Relaxed structures from a DFT study of these cases:
- RuO4 adsorbed on a full inhibitor layer of trimethoxy(phenyl)silane (bound by SiPh(OMe)3 + H* → SiC8H11O2* + CH4O; 2.1 per nm²) on amorphous SiO2 with 4.1 OH per nm²
- the reaction [C8H10O2Si]H* + RuO4 → [C8H10O2Si]ORuO2(OH)* at a full inhibitor layer of trimethoxy(phenyl)silane (bound by SiPh(OMe)3 + H* → SiC8H11O2* + CH4O; 2.1 per nm²) on amorphous SiO2 with 4.1 OH per nm²
- the reaction O-H* + RuO4 → O-RuO3(OH)* at a full inhibitor layer of trimethoxy(phenyl)silane (bound by SiPh(OMe)3 + H* → SiC8H11O2* + CH4O; 2.1 per nm²) on amorphous SiO2 with 4.1 OH per nm²
- RuO4 adsorbed on a full inhibitor layer of trimethoxy(phenyl)silane (bound by SiPh(OMe)3 + H* → SiC8H11O2* + CH4O; 2.1 per nm²), less one molecule per cell, on amorphous SiO2 with 4.1 OH per nm²
- the reaction [C8H10O2Si]H* + RuO4 → [C8H10O2Si]ORuO2(OH)* at a full inhibitor layer of trimethoxy(phenyl)silane (bound by SiPh(OMe)3 + H* → SiC8H11O2* + CH4O; 2.1 per nm²), less one molecule per cell, on amorphous SiO2 with 4.1 OH per nm²
- the reaction O-H* + RuO4 → O-RuO3(OH)* at a full inhibitor layer of trimethoxy(phenyl)silane (bound by SiPh(OMe)3 + H* → SiC8H11O2* + CH4O; 2.1 per nm²), less one molecule per cell, on amorphous SiO2 with 4.1 OH per nm²

They can include metastable forms and reference structures, such as a clean host or a free molecule. Learned potentials proposed many of the starting structures, and made any amorphous part.

A slab (C24H42O70RuSi32), relaxed in r2SCAN+rVV10 with the first 34 atoms held:
169
Lattice="12.0481 0 0 -0.1842 12.0409 0 0 0 30" pbc="T T F"
H 6.495 8.504 6
H 1.397 2.37 6.221
H 5.891 4.253 6.189
H 11.44 11.547 6.235
O 0.269 11.591 6.618
O 0.771 2.226 6.933
O 8.161 3.645 7.092
H 10.633 4.226 7.212
Si 6.606 3.958 7.436
Si 6.571 8.685 7.449
Si 0.771 0.764 7.654
O 7.192 10.182 7.744
H 2.94 4.14 7.884
Si 9.444 3.98 8.027
O 5.941 2.668 8.148
O 7.549 7.546 8.092
O 5.076 8.57 8.086
O 2.237 0.405 8.21
O 6.488 5.182 8.481
O 9.145 0.083 8.704
O 11.695 0.874 8.784
O 9.067 5.368 8.81
O 3.884 10.753 8.875
O 9.703 2.679 8.951
Si 7.654 6.183 8.968
Si 7.948 10.878 9.001
Si 3.326 0.06 9.346
Si 10.2 1.178 9.301
Si 4.285 9.267 9.312
O 8.806 9.659 9.647
O 2.968 8.441 9.835
O 6.863 11.426 10.101
O 5.329 9.28 10.562
O 2.308 11.819 10.685
Si 2.999 4.295 9.33
O 3.004 5.89 9.467
O 4.471 1.163 9.662
Si 5.357 2.519 9.661
O 4.365 3.741 9.991
O 1.783 3.597 10.151
O 7.313 6.46 10.52
Si 2.849 7.024 10.575
O 6.535 2.655 10.776
O 10.355 1.107 10.905
Si 9.198 9.478 11.213
O 1.408 6.8 11.285
O 10.693 10 11.446
O 11.733 3.268 11.603
O 4.133 7.033 11.581
Si 1.3 3.315 11.675
O 9.014 7.969 11.735
Si 7.109 11.492 11.71
O 9.045 3.173 11.803
Si 4.982 8.395 11.917
O 7.957 0.877 11.992
Si 7.599 2.445 11.978
Si 10.452 2.35 11.954
Si 7.68 7.075 11.963
Si 2.007 0.297 12.13
O 8.18 10.364 12.1
O 1.982 1.932 12.221
O 0.316 11.839 12.327
O 6.411 7.945 12.522
O 1.712 4.582 12.637
Si 1.169 6.123 12.744
Si 11.444 10.593 12.743
O 5.885 11.347 12.763
O 3.999 9.264 12.858
O 8.01 5.928 13.033
O 11.705 6.14 13.331
O 0.321 9.368 13.25
O 2.736 11.62 13.265
O 10.735 1.784 13.439
O 7.027 2.752 13.468
H 4.36 5.556 13.588
O 1.941 7.167 13.738
O 10.37 11.196 13.811
Si 3.364 10.281 13.946
Si 1.154 8.485 14.325
Si 10.233 0.629 14.444
Si 5.933 11.326 14.417
Si 8.562 5.714 14.538
O 9.267 4.265 14.649
C 4.306 5.161 14.602
O 8.648 0.882 14.665
H 4.948 4.276 14.667
Si 7.346 1.85 14.802
H 3.28 4.87 14.825
H 0.816 3.072 14.93
Si 11.297 6.527 14.884
O 9.711 6.82 14.889
O 2.291 9.487 14.876
H 8.013 10.531 14.893
O 4.536 10.725 14.945
O 6.128 0.805 14.975
O 7.074 10.355 15.007
H 2.487 2.583 15.306
O 0.047 7.887 15.344
H 8.966 3.75 15.415
O 4.701 6.178 15.529
O 7.369 5.891 15.594
C 1.492 2.743 15.725
O 10.951 0.738 15.883
O 11.746 5.34 15.856
H 1.116 1.807 16.137
O 7.562 2.757 16.107
H 5.212 8.808 16.248
H 1.275 11.409 16.357
H 6.9 3.372 16.508
Si 6.014 6.006 16.463
O 9.898 10.51 16.663
O 1.596 3.729 16.756
H 8.881 8.748 16.879
H 2.628 6.594 17.023
H 0.529 9.913 16.982
O 5.988 4.543 17.237
Si 0.351 4.677 17.199
C 5.608 8.67 17.245
Si 10.551 11.891 17.25
C 0.935 10.889 17.256
H 7.851 -0.001 17.364
H 3.993 3.94 17.419
H 9.66 5.095 17.497
C 9.535 9.389 17.471
C 6.054 7.407 17.65
H 9.226 3.394 17.8
H 10.427 8.824 17.758
H 5.319 10.727 17.769
O 3.082 1.151 17.912
O 11.24 3.781 17.905
C 2.084 6.799 17.943
H 1.786 10.728 17.919
C 4.868 4.144 18.042
O -0.041 11.67 17.954
C 9.895 4.204 18.092
C 5.663 9.756 18.109
C 8.214 0.513 18.25
C 0.991 6.002 18.311
H 3.343 8.46 18.448
H 8.998 9.706 18.37
C 9.592 0.606 18.485
H 5.161 3.244 18.581
C 2.492 7.859 18.742
H 4.617 4.926 18.763
H 6.235 0.992 18.932
C 6.55 7.258 18.951
C 7.299 1.065 19.137
H 9.72 4.431 19.146
H 6.902 6.287 19.287
C 6.15 9.59 19.401
Ru 2.596 1.331 19.514
C 0.329 6.3 19.509
O 1.254 2.336 19.612
C 10.026 1.243 19.653
H 11.541 5.686 19.826
C 6.591 8.34 19.823
H 11.087 1.326 19.855
C 1.809 8.151 19.919
H 6.197 10.437 20.077
O 2.056 11.862 20.17
C 7.746 1.703 20.287
C 0.729 7.368 20.305
O 3.871 2.014 20.386
C 9.111 1.784 20.548
H 2.121 8.99 20.531
H 6.97 8.21 20.83
H 7.031 2.131 20.982
H 0.198 7.588 21.225
H 9.462 2.275 21.448

A slab (C24H42O70RuSi32), relaxed in r2SCAN+rVV10 with the first 34 atoms held:
169
Lattice="12.0481 0 0 -0.1842 12.0409 0 0 0 30" pbc="T T F"
H 6.495 8.504 6
H 1.397 2.37 6.221
H 5.891 4.253 6.189
H 11.44 11.547 6.236
O 0.269 11.591 6.618
O 0.771 2.226 6.933
O 8.161 3.645 7.092
H 10.633 4.226 7.212
Si 6.606 3.958 7.436
Si 6.571 8.685 7.449
Si 0.771 0.764 7.654
O 7.192 10.182 7.744
H 2.94 4.14 7.884
Si 9.444 3.98 8.027
O 5.941 2.668 8.148
O 7.549 7.546 8.092
O 5.076 8.57 8.086
O 2.237 0.405 8.21
O 6.488 5.182 8.481
O 9.145 0.083 8.704
O 11.695 0.874 8.784
O 9.067 5.368 8.81
O 3.884 10.753 8.875
O 9.703 2.679 8.951
Si 7.654 6.183 8.968
Si 7.948 10.878 9.001
Si 3.326 0.06 9.346
Si 10.2 1.178 9.301
Si 4.285 9.267 9.312
O 8.806 9.659 9.647
O 2.968 8.441 9.835
O 6.863 11.426 10.101
O 5.329 9.28 10.562
O 2.308 11.819 10.685
Si 3.004 4.294 9.329
O 3.014 5.89 9.461
O 4.47 1.163 9.66
Si 5.358 2.517 9.662
O 4.368 3.74 9.991
O 1.788 3.6 10.15
O 7.309 6.459 10.519
Si 2.853 7.022 10.569
O 6.531 2.645 10.781
O 10.35 1.102 10.906
Si 9.188 9.476 11.217
O 1.406 6.798 11.267
O 10.682 9.994 11.466
O 11.726 3.271 11.581
O 4.131 7.033 11.582
Si 1.292 3.315 11.669
O 9.003 7.966 11.743
Si 7.1 11.496 11.709
O 9.038 3.171 11.78
Si 10.446 2.356 11.942
Si 4.979 8.396 11.918
O 7.945 0.877 12.019
Si 7.593 2.449 11.989
Si 7.67 7.068 11.965
Si 1.999 0.294 12.13
O 8.169 10.364 12.101
O 1.969 1.93 12.22
O 0.308 11.833 12.328
O 6.405 7.94 12.525
O 1.695 4.584 12.636
Si 1.161 6.128 12.725
O 5.86 11.341 12.739
Si 11.424 10.602 12.762
O 3.994 9.262 12.86
O 7.991 5.912 13.029
O 11.691 6.162 13.301
O 0.287 9.377 13.296
O 2.723 11.614 13.267
O 10.74 1.805 13.432
O 7.038 2.792 13.474
H 4.521 5.484 13.604
O 1.93 7.171 13.723
O 10.347 11.224 13.816
Si 3.365 10.28 13.949
Si 1.148 8.481 14.335
Si 5.928 11.35 14.394
Si 10.232 0.663 14.453
O 9.295 4.22 14.496
Si 8.57 5.671 14.516
C 4.327 5.181 14.633
O 8.662 0.938 14.701
Si 7.349 1.901 14.824
H 4.849 4.237 14.828
H 3.258 5.021 14.769
H 8.009 10.522 14.754
O 6.133 0.829 14.925
H 0.884 3.018 14.91
Si 11.292 6.515 14.859
O 9.702 6.787 14.906
O 2.296 9.475 14.879
O 4.536 10.741 14.94
O 7.083 10.386 14.973
H 2.579 2.633 15.292
H 9.804 3.984 15.278
O 0.056 7.848 15.358
O 4.744 6.215 15.53
O 7.395 5.804 15.594
C 1.578 2.746 15.711
O 11.7 5.268 15.788
O 10.995 0.785 15.87
H 1.256 1.802 16.149
O 7.484 2.747 16.164
H 5.227 8.844 16.266
H 1.367 11.472 16.292
H 6.845 3.39 16.539
Si 6.054 6.024 16.468
O 1.63 3.76 16.718
O 10.058 10.531 16.684
H 9.247 8.664 16.857
H 2.648 6.558 16.98
H 0.633 9.993 16.97
Si 0.354 4.667 17.149
C 5.668 8.707 17.244
C 1.05 10.974 17.212
Si 10.66 11.941 17.248
H 7.964 0.086 17.346
O 5.973 4.599 17.297
H 3.977 4.04 17.548
C 9.703 9.416 17.501
H 9.688 5.102 17.561
C 6.15 7.451 17.623
H 9.244 3.38 17.676
H 5.369 10.758 17.793
O 3.189 1.211 17.939
O 11.264 3.746 17.856
C 2.066 6.812 17.863
H 1.919 10.824 17.853
O 0.094 11.773 17.917
H 10.591 8.987 17.977
C 9.912 4.15 18.061
C 4.865 4.268 18.142
C 5.742 9.79 18.112
C 0.949 6.043 18.221
C 8.327 0.562 18.252
H 3.318 8.486 18.342
H 8.984 9.707 18.271
C 9.704 0.627 18.501
C 2.449 7.907 18.628
H 5.154 3.397 18.729
H 4.637 5.095 18.821
H 6.351 1.059 18.928
C 6.707 7.305 18.901
C 7.413 1.101 19.149
H 9.725 4.268 19.13
H 7.086 6.337 19.217
C 0.234 6.406 19.369
C 6.288 9.627 19.381
Ru 2.66 1.377 19.529
O 1.316 2.384 19.599
C 10.137 1.218 19.694
H 11.424 5.819 19.676
C 1.715 8.262 19.756
C 6.769 8.382 19.775
H 11.199 1.277 19.907
C 0.609 7.509 20.129
H 6.351 10.471 20.058
O 2.101 11.905 20.168
C 7.86 1.694 20.323
H 2.008 9.126 20.341
O 3.907 2.055 20.44
C 9.224 1.743 20.599
H 7.196 8.255 20.763
H 7.146 2.112 21.024
H 0.039 7.778 21.011
H 9.575 2.198 21.518

A slab (C24H42O70RuSi32), relaxed in r2SCAN+rVV10 with the first 34 atoms held:
169
Lattice="12.0481 0 0 -0.1842 12.0409 0 0 0 30" pbc="T T F"
H 6.495 8.504 6
H 1.397 2.37 6.221
H 5.891 4.253 6.189
H 11.44 11.547 6.236
O 0.269 11.591 6.618
O 0.771 2.226 6.933
O 8.161 3.645 7.092
H 10.633 4.226 7.212
Si 6.606 3.958 7.436
Si 6.571 8.685 7.449
Si 0.771 0.764 7.654
O 7.192 10.182 7.744
H 2.94 4.14 7.884
Si 9.444 3.98 8.027
O 5.941 2.668 8.148
O 7.549 7.546 8.092
O 5.076 8.57 8.086
O 2.237 0.405 8.21
O 6.488 5.182 8.481
O 9.145 0.083 8.704
O 11.695 0.874 8.784
O 9.067 5.368 8.81
O 3.884 10.753 8.875
O 9.703 2.679 8.951
Si 7.654 6.183 8.968
Si 7.948 10.878 9.001
Si 3.326 0.06 9.346
Si 10.2 1.178 9.301
Si 4.285 9.267 9.312
O 8.806 9.659 9.647
O 2.968 8.441 9.835
O 6.863 11.426 10.101
O 5.329 9.28 10.562
O 2.308 11.819 10.685
Si 2.995 4.294 9.328
O 3.006 5.889 9.466
O 4.472 1.162 9.662
Si 5.355 2.52 9.66
O 4.358 3.737 9.991
O 1.772 3.598 10.142
O 7.322 6.454 10.525
Si 2.849 7.024 10.572
O 6.533 2.664 10.773
O 10.353 1.108 10.906
Si 9.201 9.479 11.212
O 1.404 6.802 11.275
O 10.698 10.003 11.436
O 11.731 3.265 11.614
O 4.132 7.034 11.58
Si 1.298 3.317 11.668
O 9.018 7.971 11.735
Si 7.111 11.489 11.714
O 9.042 3.175 11.806
Si 4.982 8.395 11.917
O 7.949 0.881 11.986
Si 10.447 2.348 11.958
Si 7.595 2.448 11.976
Si 7.685 7.076 11.968
Si 2.007 0.302 12.127
O 8.189 10.369 12.097
O 1.986 1.936 12.212
O 0.314 11.847 12.322
O 6.412 7.943 12.52
O 1.719 4.585 12.623
Si 1.173 6.124 12.733
Si 11.445 10.597 12.734
O 5.899 11.335 12.781
O 3.996 9.266 12.854
O 8.022 5.943 13.052
O 0.323 9.37 13.237
O 11.711 6.134 13.328
O 2.735 11.626 13.261
O 10.72 1.779 13.445
O 7.017 2.757 13.463
H 4.339 5.526 13.508
O 1.946 7.171 13.724
O 10.379 11.194 13.808
Si 3.364 10.287 13.94
Si 1.158 8.489 14.308
Si 10.21 0.618 14.44
Si 5.937 11.327 14.439
C 4.322 5.142 14.527
O 8.624 0.876 14.65
H 4.991 4.276 14.584
Si 8.57 5.721 14.558
H 0.677 3.004 14.721
O 9.267 4.268 14.676
Si 7.332 1.854 14.797
H 3.31 4.823 14.778
Si 11.325 6.515 14.886
O 9.739 6.804 14.917
O 2.288 9.494 14.87
O 4.528 10.73 14.943
O 6.114 0.813 14.981
H 2.401 2.633 14.975
O 7.065 10.361 15.048
H 7.976 10.622 15.233
O 0.059 7.887 15.334
C 1.412 2.624 15.435
H 8.938 3.74 15.424
O 4.71 6.18 15.43
O 7.383 5.924 15.619
H 1.145 1.6 15.698
O 10.888 0.715 15.902
O 11.829 5.345 15.85
O 7.557 2.766 16.1
H 5.013 8.765 16.213
Si 5.982 6.017 16.42
H 1.075 11.244 16.424
H 6.889 3.38 16.493
O 1.454 3.428 16.612
O 9.595 10.562 16.589
H 8.931 8.628 16.669
H 0.236 9.754 16.931
H 2.169 6.778 16.989
Si 0.306 4.459 17.114
O 5.939 4.55 17.184
C 5.397 8.644 17.217
Si 10.359 11.866 17.239
H 3.956 3.889 17.281
C 0.675 10.691 17.279
H 7.66 0.007 17.386
C 9.211 9.419 17.363
H 9.642 5.135 17.456
C 5.93 7.414 17.615
O 2.968 0.968 17.728
O 11.082 3.638 17.713
H 4.938 10.666 17.756
C 4.791 4.136 17.942
H 9.063 3.555 18.034
C 1.946 6.589 18.036
H 10.046 9.074 17.981
H 8.359 9.656 18.004
H 1.491 10.457 17.963
O 11.756 11.476 17.983
C 9.873 4.28 18.103
C 5.349 9.72 18.095
C 8.041 0.527 18.26
C 1.084 5.543 18.394
C 9.423 0.618 18.472
H 5.082 3.259 18.517
H 4.478 4.927 18.629
H 3.21 8.187 18.714
C 6.41 7.286 18.925
H 6.074 1.015 18.967
C 2.542 7.386 19.006
H 9.943 4.636 19.135
C 7.14 1.089 19.155
Ru 2.5 1.194 19.33
H 6.825 6.34 19.259
O 1.108 2.134 19.406
C 5.822 9.575 19.395
C 9.875 1.266 19.627
H 10.939 1.344 19.814
C 0.845 5.32 19.756
C 6.35 8.356 19.81
H 0.184 4.513 20.056
H 5.789 10.413 20.083
O 2.045 11.742 20.059
O 3.748 1.979 20.155
C 7.606 1.741 20.29
C 2.289 7.149 20.353
C 8.976 1.821 20.529
C 1.444 6.112 20.729
H 6.72 8.243 20.822
H 6.903 2.178 20.99
H 2.754 7.775 21.106
H 9.341 2.32 21.419
H 1.248 5.923 21.778

A slab (C24H42O66Si32), relaxed in r2SCAN+rVV10 with the first 34 atoms held:
164
Lattice="12.0481 0 0 -0.1842 12.0409 0 0 0 30" pbc="T T F"
H 6.495 8.504 6
H 1.397 2.37 6.221
H 5.891 4.253 6.189
H 11.44 11.547 6.235
O 0.269 11.591 6.618
O 0.771 2.226 6.933
O 8.161 3.645 7.092
H 10.633 4.226 7.212
Si 6.606 3.958 7.436
Si 6.571 8.685 7.449
Si 0.771 0.764 7.654
O 7.192 10.182 7.744
H 2.94 4.14 7.884
Si 9.444 3.98 8.027
O 5.941 2.668 8.148
O 7.549 7.546 8.092
O 5.076 8.57 8.086
O 2.237 0.405 8.21
O 6.488 5.182 8.481
O 9.145 0.083 8.704
O 11.695 0.874 8.784
O 9.067 5.368 8.81
O 3.884 10.753 8.875
O 9.703 2.679 8.951
Si 7.654 6.183 8.968
Si 7.948 10.878 9.001
Si 3.326 0.06 9.346
Si 10.2 1.178 9.301
Si 4.285 9.267 9.312
O 8.806 9.659 9.647
O 2.968 8.441 9.835
O 6.863 11.426 10.101
O 5.329 9.28 10.562
O 2.308 11.819 10.685
Si 3.004 4.297 9.332
O 3.009 5.892 9.469
O 4.471 1.164 9.662
Si 5.36 2.518 9.663
O 4.371 3.743 9.99
O 1.791 3.602 10.158
O 7.309 6.463 10.517
Si 2.849 7.025 10.578
O 6.535 2.645 10.783
O 10.355 1.106 10.904
Si 9.195 9.475 11.213
O 1.41 6.796 11.291
O 10.689 10 11.443
O 11.733 3.271 11.59
O 4.132 7.036 11.585
Si 1.299 3.318 11.679
O 9.012 7.967 11.738
Si 7.108 11.494 11.708
O 9.045 3.172 11.799
Si 10.455 2.352 11.948
Si 4.983 8.397 11.919
O 7.964 0.872 12
Si 7.603 2.44 11.986
Si 7.676 7.072 11.961
Si 2.008 0.299 12.131
O 8.173 10.358 12.103
O 1.981 1.933 12.224
O 0.316 11.841 12.323
O 6.412 7.945 12.523
O 1.704 4.581 12.65
Si 11.445 10.594 12.737
Si 1.164 6.123 12.752
O 5.878 11.355 12.756
O 4.004 9.265 12.865
O 8 5.915 13.021
O 0.328 9.371 13.235
O 11.697 6.144 13.334
O 2.739 11.621 13.265
O 10.748 1.786 13.429
O 7.041 2.744 13.48
H 4.31 5.657 13.649
O 1.933 7.17 13.747
O 10.369 11.194 13.804
Si 3.367 10.283 13.95
Si 1.147 8.494 14.324
Si 10.26 0.632 14.443
Si 5.937 11.324 14.41
Si 8.56 5.697 14.522
O 9.291 4.258 14.615
C 4.3 5.222 14.647
O 8.682 0.89 14.686
H 4.96 4.348 14.653
H 8 10.43 14.677
Si 7.372 1.845 14.816
H 3.288 4.904 14.897
Si 11.276 6.547 14.878
O 9.687 6.827 14.872
O 2.288 9.493 14.876
O 6.155 0.795 14.984
O 7.089 10.348 14.973
O 4.539 10.731 14.951
H 0.973 2.957 15.177
O 0.026 7.907 15.333
H 9.041 3.755 15.405
O 7.368 5.827 15.582
O 4.714 6.211 15.597
H 2.607 2.533 15.739
O 11.029 0.75 15.853
O 11.705 5.371 15.876
O 7.585 2.749 16.124
C 1.596 2.791 16.061
H 1.383 11.687 16.261
H 5.286 8.829 16.385
H 6.919 3.355 16.527
Si 6.046 5.99 16.495
H 1.173 1.968 16.639
O 10.162 10.48 16.692
O 1.676 3.966 16.869
H 9.161 8.719 16.981
H 2.693 6.731 17.057
H 1.124 10.174 17.162
Si 10.726 11.91 17.237
O 5.991 4.526 17.265
Si 0.375 4.86 17.253
C 5.764 8.66 17.342
C 1.254 11.253 17.258
H 7.823 12.031 17.39
H 3.948 4.146 17.525
H 9.668 5.108 17.538
C 9.853 9.364 17.526
C 6.197 7.376 17.688
H 9.37 3.373 17.814
H 10.762 8.803 17.758
H 2.153 11.449 17.843
C 2.087 7.031 17.908
H 5.608 10.717 17.919
O 0.145 11.838 17.934
O 11.335 3.943 18.042
C 4.875 4.18 18.101
C 9.948 4.238 18.144
C 5.942 9.727 18.212
C 8.382 0.5 18.272
C 0.948 6.294 18.261
H 3.345 8.708 18.356
C 9.762 0.598 18.484
H 5.079 3.2 18.531
H 9.374 9.683 18.456
C 2.459 8.153 18.639
H 4.765 4.91 18.907
C 6.81 7.189 18.934
H 6.414 0.962 18.996
C 7.481 1.042 19.18
H 9.694 4.442 19.187
H 7.157 6.201 19.222
C 0.201 6.715 19.367
C 6.548 9.526 19.447
C 10.216 1.235 19.645
H 11.371 6.153 19.669
C 1.695 8.564 19.726
H 11.281 1.32 19.823
C 6.979 8.254 19.81
C 0.566 7.844 20.092
H 6.697 10.362 20.12
C 7.947 1.677 20.325
H 1.98 9.449 20.284
C 9.316 1.766 20.56
H 7.45 8.096 20.772
H -0.03 8.161 20.94
H 7.246 2.097 21.037
H 9.681 2.257 21.455

A slab (C24H42O66Si32), relaxed in r2SCAN+rVV10 with the first 34 atoms held:
164
Lattice="12.0481 0 0 -0.1842 12.0409 0 0 0 30" pbc="T T F"
H 6.495 8.504 6
H 1.397 2.37 6.221
H 5.891 4.253 6.189
H 11.44 11.547 6.236
O 0.269 11.591 6.618
O 0.771 2.226 6.933
O 8.161 3.645 7.092
H 10.633 4.226 7.212
Si 6.606 3.958 7.436
Si 6.571 8.685 7.449
Si 0.771 0.764 7.654
O 7.192 10.182 7.744
H 2.94 4.14 7.884
Si 9.444 3.98 8.027
O 5.941 2.668 8.148
O 7.549 7.546 8.092
O 5.076 8.57 8.086
O 2.237 0.405 8.21
O 6.488 5.182 8.481
O 9.145 0.083 8.704
O 11.695 0.874 8.784
O 9.067 5.368 8.81
O 3.884 10.753 8.875
O 9.703 2.679 8.951
Si 7.654 6.183 8.968
Si 7.948 10.878 9.001
Si 3.326 0.06 9.346
Si 10.2 1.178 9.301
Si 4.285 9.267 9.312
O 8.806 9.659 9.647
O 2.968 8.441 9.835
O 6.863 11.426 10.101
O 5.329 9.28 10.562
O 2.308 11.819 10.685
Si 3.014 4.293 9.328
O 3.024 5.889 9.459
O 4.471 1.162 9.659
Si 5.365 2.512 9.666
O 4.379 3.74 9.993
O 1.798 3.594 10.144
O 7.302 6.464 10.514
Si 2.852 7.02 10.565
O 6.531 2.618 10.797
O 10.343 1.1 10.905
Si 9.175 9.472 11.221
O 1.401 6.788 11.255
O 10.657 10.009 11.489
O 11.724 3.278 11.556
O 4.128 7.033 11.58
Si 1.291 3.314 11.66
O 8.996 7.963 11.75
Si 7.084 11.501 11.706
O 9.032 3.166 11.78
Si 10.448 2.362 11.932
Si 4.977 8.394 11.919
Si 7.594 2.44 12.014
Si 7.666 7.055 11.964
Si 1.991 0.29 12.129
O 7.949 0.864 12.062
O 8.135 10.346 12.108
O 1.957 1.926 12.217
O 0.301 11.826 12.334
O 6.404 7.931 12.528
O 1.703 4.581 12.627
Si 1.16 6.125 12.718
O 5.823 11.351 12.707
Si 11.402 10.614 12.786
O 4.001 9.258 12.87
O 7.99 5.882 13.006
O 11.694 6.12 13.301
O 0.243 9.38 13.332
O 2.717 11.608 13.263
O 10.757 1.815 13.414
O 7.051 2.795 13.499
H 4.65 5.637 13.642
O 1.917 7.188 13.702
O 10.322 11.244 13.837
Si 3.36 10.278 13.952
H 7.854 10.235 14.227
Si 1.131 8.482 14.348
Si 5.926 11.344 14.364
Si 10.272 0.703 14.475
O 9.286 4.199 14.527
Si 8.562 5.65 14.501
H 3.297 5.201 14.714
C 4.374 5.328 14.652
O 8.733 1.039 14.811
Si 11.274 6.49 14.849
O 7.134 10.39 14.848
O 6.182 0.807 14.923
Si 7.363 1.92 14.866
H 1.808 3.289 14.887
H 4.854 4.367 14.87
O 9.688 6.779 14.867
O 2.286 9.477 14.877
O 4.531 10.761 14.938
H 9.879 4.038 15.27
O 0.057 7.802 15.354
O 7.37 5.788 15.553
O 4.756 6.339 15.593
H 9.894 9.395 15.66
O 11.156 0.812 15.816
O 11.627 5.245 15.819
C 2 3.089 15.944
H 2.207 0.135 15.97
H 3.012 2.694 16.049
O 7.39 2.764 16.216
H 1.286 2.35 16.31
H 6.787 3.463 16.538
Si 6.095 6.128 16.483
H 4.914 8.833 16.496
O 1.917 4.299 16.703
C 10.071 9.652 16.704
O 11.288 10.392 16.82
C 1.982 11.865 17.02
H 9.212 10.215 17.083
H 2.041 10.777 17.068
Si 0.489 4.937 17.154
Si 11.333 11.981 17.162
H 2.844 6.772 17.319
H 10.171 8.732 17.281
C 5.665 8.805 17.276
H 9.187 1.79 17.354
O 5.99 4.737 17.368
H 3.019 0.262 17.541
C 6.359 7.617 17.526
O 0.979 0.294 17.649
H 3.96 4.598 17.842
H 5.425 10.881 17.764
O 11.6 3.895 17.981
C 2.062 7.169 17.961
C 5.953 9.961 17.992
C 0.854 6.474 18.103
C 9.329 1.331 18.323
C 4.94 4.528 18.319
C 10.362 0.412 18.523
C 7.336 7.612 18.532
H 3.208 8.899 18.5
C 2.265 8.377 18.616
H 5.068 3.529 18.738
H 7.889 6.7 18.744
C 11.907 7.026 18.919
H 0.648 2.49 19.05
H 10.963 6.503 19.045
C 6.93 9.943 18.979
H 5.01 5.264 19.125
H 7.688 2.409 19.178
C -0.012 3.342 19.225
C 7.617 8.764 19.255
C 8.478 1.689 19.362
C 1.26 8.918 19.41
H 7.171 10.849 19.525
C 0.056 8.24 19.564
H 11.155 2.999 19.766
H 0.509 4.092 19.83
C 10.332 11.894 19.799
H 1.416 9.87 19.905
H 8.381 8.752 20.024
H 11.13 11.181 19.98
H 11.318 8.658 20.182
C 8.651 1.133 20.624
C 9.671 0.21 20.842
H 7.993 1.414 21.439
H 9.624 11.817 21.826
